Relaxed surfaces of Te7V2Ga2Pt (P3m1)

Miller indices refer to the conventional cell with roughly a = 4.1 Å, c = 23.1 Å. A slab's termination, or an adsorbate's site, needn't be the most stable one. Unless it was free, the lattice is the bulk crystal's, which may come from another functional.

A (0001) slab (8 Ga, 4 Pt, 28 Te and 8 V atoms), relaxed in r2SCAN+D4 with the first 24 atoms held:
48
Lattice="7.0887 0 0 0 8.1533 0 0 0 34.2747" pbc="T T F"
V 5.911 2.108 12.504
V 2.366 4.007 12.504
V 5.911 6.185 12.504
V 2.366 8.084 12.504
Te 0.022 0.069 14.087
Te 3.566 1.97 14.087
Te 0.022 4.145 14.087
Te 3.566 6.046 14.087
V 5.911 2.108 15.669
V 2.366 4.007 15.669
V 5.911 6.185 15.669
V 2.366 8.084 15.669
Te 4.723 0.057 17.105
Te 1.178 1.981 17.105
Te 4.723 4.134 17.105
Te 1.178 6.058 17.105
Ga 4.724 0.008 19.661
Ga 1.18 2.03 19.661
Ga 4.724 4.085 19.661
Ga 1.18 6.107 19.661
Te 3.539 2.047 20.898
Te 7.084 4.068 20.898
Te 3.539 6.124 20.898
Te 7.084 8.145 20.898
Te 3.54 2.047 7.28
Te 7.084 4.068 7.28
Te 3.54 6.124 7.28
Te 7.084 8.145 7.28
Ga 4.725 0.008 8.514
Ga 1.18 2.031 8.514
Ga 4.725 4.084 8.514
Ga 1.18 6.107 8.514
Te 4.723 0.057 11.069
Te 1.178 1.981 11.069
Te 4.723 4.134 11.069
Te 1.178 6.058 11.069
Te 4.725 0 24.31
Te 1.181 2.038 24.31
Te 4.725 4.077 24.31
Te 1.181 6.115 24.31
Pt 7.086 0 25.653
Pt 3.541 2.039 25.653
Pt 7.086 4.076 25.653
Pt 3.541 6.115 25.653
Te 2.358 0 27.001
Te 5.902 2.038 27.001
Te 2.358 4.077 27.001
Te 5.902 6.115 27.001

A (0001) slab (8 Ga, 4 Pt, 28 Te and 8 V atoms), relaxed in r2SCAN+D4 with the first 24 atoms held:
48
Lattice="7.0887 0 0 0 8.1533 0 0 0 34.2134" pbc="T T F"
Te 3.54 2.046 13.315
Te 7.084 4.069 13.315
Te 3.54 6.123 13.315
Te 7.084 8.145 13.315
Ga 4.725 0.008 14.548
Ga 1.18 2.031 14.548
Ga 4.725 4.084 14.548
Ga 1.18 6.107 14.548
Te 4.723 0.057 17.105
Te 1.178 1.981 17.105
Te 4.723 4.134 17.105
Te 1.178 6.058 17.105
V 5.911 2.108 18.54
V 2.366 4.007 18.54
V 5.911 6.185 18.54
V 2.366 8.084 18.54
Te 0.022 0.069 20.122
Te 3.566 1.97 20.122
Te 0.022 4.145 20.122
Te 3.566 6.046 20.122
V 5.911 2.108 21.704
V 2.366 4.007 21.704
V 5.911 6.185 21.704
V 2.366 8.084 21.704
Te 4.724 0 7.273
Te 1.179 2.038 7.273
Te 4.724 4.077 7.273
Te 1.179 6.115 7.273
Pt 7.085 0 8.621
Pt 3.54 2.039 8.621
Pt 7.085 4.076 8.621
Pt 3.54 6.115 8.621
Te 2.357 0 9.965
Te 5.901 2.038 9.965
Te 2.357 4.077 9.965
Te 5.901 6.114 9.965
Te 4.723 0.057 23.14
Te 1.178 1.981 23.14
Te 4.723 4.134 23.14
Te 1.178 6.058 23.14
Ga 4.725 0.008 25.694
Ga 1.18 2.03 25.694
Ga 4.725 4.085 25.694
Ga 1.18 6.107 25.694
Te 3.54 2.047 26.928
Te 7.084 4.068 26.928
Te 3.54 6.124 26.928
Te 7.084 8.144 26.928
